Relaxed crystal structures

Ca2NiCoN2 (P42/mnm), relaxed in r2SCAN:
{"group": "P4_2/mnm", "cell": {"a": 5.002, "c": 7.053}, "sites": [["Ca", "4d", 0, 0.5, 0.25], ["Ni", "2a", 0, 0, 0], ["Co", "2b", 0, 0, 0.5], ["N", "4f", 0.2528, 0.2528, 0]]}

Mn2Co3NiSi2 (Pn-3m), relaxed in r2SCAN:
{"group": "Pn-3m", "origin": 2, "cell": {"a": 5.626}, "sites": [["Ni", "2a", 0.25, 0.25, 0.25], ["Si", "4b", 0, 0, 0], ["Mn", "4c", 0.5, 0.5, 0.5], ["Co", "6d", 0.25, 0.75, 0.75]]}

Mn2CoNiAs2 (P-4m2), relaxed in r2SCAN:
{"group": "P-4m2", "cell": {"a": 3.939, "c": 5.58}, "sites": [["Co", "1a", 0, 0, 0], ["Ni", "1c", 0.5, 0.5, 0.5], ["As", "2g", 0, 0.5, 0.2441], ["Mn", "2g", 0, 0.5, 0.7479]]}

Mn3CoNi2As3 (Imm2), relaxed in r2SCAN:
{"group": "Imm2", "cell": {"a": 3.944, "b": 11.863, "c": 5.585}, "sites": [["Co", "2a", 0, 0, 0], ["Ni", "4d", 0, 0.3339, -0.0037], ["As", "4d", 0, 0.1651, 0.2434], ["As", "2b", 0, 0.5, 0.2543], ["Mn", "4d", 0, 0.1669, 0.7465], ["Mn", "2b", 0, 0.5, 0.7505]]}

Mn2Co3NiSi2 (R3m), relaxed in r2SCAN:
{"group": "R3m", "cell": {"a": 3.978, "c": 19.498}, "sites": [["Si", "3a", 0, 0, 0], ["Ni", "3a", 0, 0, 0.1272], ["Mn", "3a", 0, 0, 0.2532], ["Co", "3a", 0, 0, 0.3782], ["Si", "3a", 0, 0, 0.504], ["Co", "3a", 0, 0, 0.6268], ["Mn", "3a", 0, 0, 0.7507], ["Co", "3a", 0, 0, 0.8757]]}

Mn2Co3NiSi2 (P4/nmm), relaxed in r2SCAN:
{"group": "P4/nmm", "origin": 1, "cell": {"a": 3.987, "c": 11.13}, "sites": [["Ni", "2a", 0, 0, 0], ["Co", "2b", 0, 0, 0.5], ["Co", "4f", 0, 0, 0.2492], ["Mn", "2c", 0, 0.5, 0.1267], ["Si", "2c", 0, 0.5, 0.3764], ["Mn", "2c", 0, 0.5, 0.6245], ["Si", "2c", 0, 0.5, 0.871]]}

Mn2Co3NiSi2 (P42/mcm), relaxed in r2SCAN:
{"group": "P4_2/mcm", "cell": {"a": 5.592, "c": 5.675}, "sites": [["Ni", "2b", 0, 0, 0.25], ["Co", "2d", 0.5, 0.5, 0.25], ["Co", "4e", 0, 0.5, 0.25], ["Mn", "4i", 0.2517, 0.2517, 0], ["Si", "4j", 0.2542, 0.2542, 0.5]]}
